Relaxed surfaces of MgCu4P2 (P42/mnm)

Miller indices refer to the conventional cell with roughly a = 7.1 Å, c = 3.7 Å. A slab's termination, or an adsorbate's site, needn't be the most stable one. Unless it was free, the lattice is the bulk crystal's, which may come from another functional.

A (101) slab (24 Cu, 6 Mg and 12 P atoms), relaxed in RPBE with the first 14 atoms held:
42
Lattice="7.2603 0 0 0 8.2034 0 0 0 23.9669" pbc="T T F"
Cu 2.351 2.198 10.54
Cu 1.279 6.3 10.54
P 5.572 1.173 11.079
P 5.318 5.275 11.079
Cu 0.529 0.586 11.388
Cu 3.101 4.687 11.388
Mg 0 3.556 11.983
Mg 3.63 7.657 11.983
Cu 4.159 2.424 12.579
Cu 6.731 6.525 12.579
P 1.942 1.837 12.888
P 1.688 5.938 12.888
Cu 5.981 0.811 13.427
Cu 4.909 4.913 13.427
P 4.782 1.836 7.081
P 6.108 5.938 7.081
Cu 5.552 3.831 7.361
Cu 5.338 7.933 7.361
Cu 3.178 3.018 8.16
Cu 0.452 7.12 8.16
Mg 7.057 1.791 8.726
Mg 3.834 5.892 8.726
Cu 4.089 0.768 9.239
Cu 6.801 4.87 9.239
P 1.885 0.101 9.413
P 1.745 4.203 9.413
Cu 4.952 3.185 10.071
Cu 5.938 7.286 10.071
Cu 2.308 3.926 13.896
Cu 1.322 8.028 13.896
P 5.515 2.908 14.554
P 5.375 7.01 14.554
Cu 0.459 2.241 14.728
Cu 3.171 6.343 14.728
Mg 3.426 1.219 15.241
Mg 0.204 5.321 15.241
Cu 4.082 4.093 15.807
Cu 6.808 8.195 15.807
Cu 1.708 3.28 16.606
Cu 1.922 7.382 16.606
P 1.152 1.173 16.886
P 2.478 5.275 16.886

A (101) slab (24 Cu, 6 Mg and 12 P atoms), relaxed in RPBE with the first 26 atoms held:
42
Lattice="7.2603 0 0 0 8.2034 0 0 0 23.9669" pbc="T T F"
P 4.782 1.836 5.831
P 6.108 5.938 5.831
Cu 5.552 3.831 6.111
Cu 5.338 7.933 6.111
Cu 3.178 3.018 6.91
Cu 0.452 7.12 6.91
Mg 7.057 1.791 7.476
Mg 3.834 5.892 7.476
Cu 4.089 0.768 7.989
Cu 6.801 4.87 7.989
P 1.885 0.101 8.163
P 1.745 4.203 8.163
Cu 4.952 3.185 8.821
Cu 5.938 7.286 8.821
Cu 2.351 2.198 9.29
Cu 1.279 6.3 9.29
P 5.572 1.173 9.829
P 5.318 5.275 9.829
Cu 0.529 0.586 10.138
Cu 3.101 4.687 10.138
Mg 0 3.556 10.733
Mg 3.63 7.657 10.733
Cu 4.159 2.424 11.329
Cu 6.731 6.525 11.329
P 1.942 1.837 11.638
P 1.688 5.938 11.638
Cu 5.878 0.691 12.133
Cu 5.012 4.793 12.133
Cu 2.291 3.913 12.644
Cu 1.339 8.015 12.644
P 5.512 2.818 13.31
P 5.379 6.92 13.31
Cu 0.442 2.178 13.459
Cu 3.188 6.28 13.459
Mg 3.416 1.176 13.997
Mg 0.215 5.278 13.997
Cu 4.089 4.037 14.537
Cu 6.801 8.139 14.537
Cu 1.711 3.222 15.339
Cu 1.919 7.324 15.339
P 1.144 1.115 15.616
P 2.486 5.217 15.616

A (101) slab with H added as an adsorbate (24 Cu, 1 H, 6 Mg and 12 P atoms), relaxed in RPBE with the first 26 atoms held:
43
Lattice="7.2603 0 0 0 8.2034 0 0 0 23.9669" pbc="T T F"
P 4.782 1.836 5.831
P 6.108 5.938 5.831
Cu 5.552 3.831 6.111
Cu 5.338 7.933 6.111
Cu 3.178 3.018 6.91
Cu 0.452 7.12 6.91
Mg 7.057 1.791 7.476
Mg 3.834 5.892 7.476
Cu 4.089 0.768 7.989
Cu 6.801 4.87 7.989
P 1.885 0.101 8.163
P 1.745 4.203 8.163
Cu 4.952 3.185 8.821
Cu 5.938 7.286 8.821
Cu 2.351 2.198 9.29
Cu 1.279 6.3 9.29
P 5.572 1.173 9.829
P 5.318 5.275 9.829
Cu 0.529 0.586 10.138
Cu 3.101 4.687 10.138
Mg 0 3.556 10.733
Mg 3.63 7.657 10.733
Cu 4.159 2.424 11.329
Cu 6.731 6.525 11.329
P 1.942 1.837 11.638
P 1.688 5.938 11.638
Cu 5.894 0.707 12.131
Cu 4.99 4.791 12.114
Cu 2.275 3.919 12.553
Cu 1.324 8.017 12.643
P 5.534 2.837 13.316
P 5.391 6.938 13.31
Cu 3.213 6.312 13.403
Cu 0.463 2.209 13.466
Mg 0.1 5.181 13.917
Mg 3.43 1.171 13.962
Cu 4.094 4.073 14.501
Cu 6.792 8.174 14.54
Cu 1.884 7.321 15.241
Cu 1.763 3.231 15.342
P 1.16 1.13 15.612
P 2.54 5.247 15.698
H 3.029 5.359 17.044

A (101) slab with H added as an adsorbate (24 Cu, 1 H, 6 Mg and 12 P atoms), relaxed in RPBE with the first 26 atoms held:
43
Lattice="7.2603 0 0 0 8.2034 0 0 0 23.9669" pbc="T T F"
P 4.782 1.836 5.831
P 6.108 5.938 5.831
Cu 5.552 3.831 6.111
Cu 5.338 7.933 6.111
Cu 3.178 3.018 6.91
Cu 0.452 7.12 6.91
Mg 7.057 1.791 7.476
Mg 3.834 5.892 7.476
Cu 4.089 0.768 7.989
Cu 6.801 4.87 7.989
P 1.885 0.101 8.163
P 1.745 4.203 8.163
Cu 4.952 3.185 8.821
Cu 5.938 7.286 8.821
Cu 2.351 2.198 9.29
Cu 1.279 6.3 9.29
P 5.572 1.173 9.829
P 5.318 5.275 9.829
Cu 0.529 0.586 10.138
Cu 3.101 4.687 10.138
Mg 0 3.556 10.733
Mg 3.63 7.657 10.733
Cu 4.159 2.424 11.329
Cu 6.731 6.525 11.329
P 1.942 1.837 11.638
P 1.688 5.938 11.638
Cu 5.907 0.677 12.112
Cu 5.025 4.756 12.139
Cu 1.311 8.009 12.61
Cu 2.151 3.965 12.876
P 5.47 2.751 13.275
P 5.391 6.899 13.26
Cu 3.222 6.329 13.352
Cu 0.418 2.111 13.501
Mg 3.416 1.091 13.971
Mg 6.911 4.94 14.507
Cu 6.781 8.107 14.523
Cu 4.31 4.073 14.783
P 2.276 5.062 15.155
Cu 1.844 7.201 15.255
Cu 1.868 2.975 15.372
P 1.128 0.973 15.703
H 5.495 4.639 15.753

A (101) slab with CH3 added as an adsorbate (1 C, 24 Cu, 3 H, 6 Mg and 12 P atoms), relaxed in RPBE with the first 26 atoms held:
46
Lattice="7.2603 0 0 0 8.2034 0 0 0 23.9669" pbc="T T F"
P 4.782 1.836 5.831
P 6.108 5.938 5.831
Cu 5.552 3.831 6.111
Cu 5.338 7.933 6.111
Cu 3.178 3.018 6.91
Cu 0.452 7.12 6.91
Mg 7.057 1.791 7.476
Mg 3.834 5.892 7.476
Cu 4.089 0.768 7.989
Cu 6.801 4.87 7.989
P 1.885 0.101 8.163
P 1.745 4.203 8.163
Cu 4.952 3.185 8.821
Cu 5.938 7.286 8.821
Cu 2.351 2.198 9.29
Cu 1.279 6.3 9.29
P 5.572 1.173 9.829
P 5.318 5.275 9.829
Cu 0.529 0.586 10.138
Cu 3.101 4.687 10.138
Mg 0 3.556 10.733
Mg 3.63 7.657 10.733
Cu 4.159 2.424 11.329
Cu 6.731 6.525 11.329
P 1.942 1.837 11.638
P 1.688 5.938 11.638
Cu 5.9 0.69 12.115
Cu 4.998 4.805 12.13
Cu 2.315 3.917 12.635
Cu 1.358 8.024 12.556
P 5.487 2.833 13.319
P 5.371 6.939 13.325
Cu 0.409 2.23 13.383
Cu 3.181 6.317 13.451
Mg 3.494 1.106 13.95
Mg 0.207 5.285 13.956
Cu 6.809 -0.001 14.502
Cu 4.097 4.089 14.543
Cu 1.752 3.215 15.216
Cu 1.884 7.358 15.303
P 2.451 5.241 15.602
P 1.089 1.153 15.749
C 0.524 1.295 17.55
H 6.962 2.019 17.623
H 0.184 0.317 17.913
H 1.363 1.642 18.167

A (101) slab with CH3 added as an adsorbate (1 C, 24 Cu, 3 H, 6 Mg and 12 P atoms), relaxed in RPBE with the first 26 atoms held:
46
Lattice="7.2603 0 0 0 8.2034 0 0 0 23.9669" pbc="T T F"
P 4.782 1.836 5.831
P 6.108 5.938 5.831
Cu 5.552 3.831 6.111
Cu 5.338 7.933 6.111
Cu 3.178 3.018 6.91
Cu 0.452 7.12 6.91
Mg 7.057 1.791 7.476
Mg 3.834 5.892 7.476
Cu 4.089 0.768 7.989
Cu 6.801 4.87 7.989
P 1.885 0.101 8.163
P 1.745 4.203 8.163
Cu 4.952 3.185 8.821
Cu 5.938 7.286 8.821
Cu 2.351 2.198 9.29
Cu 1.279 6.3 9.29
P 5.572 1.173 9.829
P 5.318 5.275 9.829
Cu 0.529 0.586 10.138
Cu 3.101 4.687 10.138
Mg 0 3.556 10.733
Mg 3.63 7.657 10.733
Cu 4.159 2.424 11.329
Cu 6.731 6.525 11.329
P 1.942 1.837 11.638
P 1.688 5.938 11.638
Cu 5.912 0.683 12.113
Cu 5.028 4.75 12.143
Cu 1.305 8.007 12.612
Cu 2.157 3.956 12.847
P 5.461 2.755 13.301
Cu 3.231 6.332 13.337
P 5.401 6.904 13.27
Cu 0.418 2.122 13.494
Mg 3.438 1.047 13.967
Mg 6.842 4.92 14.545
Cu 6.782 8.137 14.526
Cu 4.328 4.07 14.857
P 2.23 5.031 15.071
Cu 1.822 7.168 15.232
Cu 1.912 2.932 15.358
P 1.152 0.946 15.723
C 5.547 4.637 16.465
H 6.602 4.392 16.711
H 5.354 5.662 16.812
H 4.984 3.954 17.121
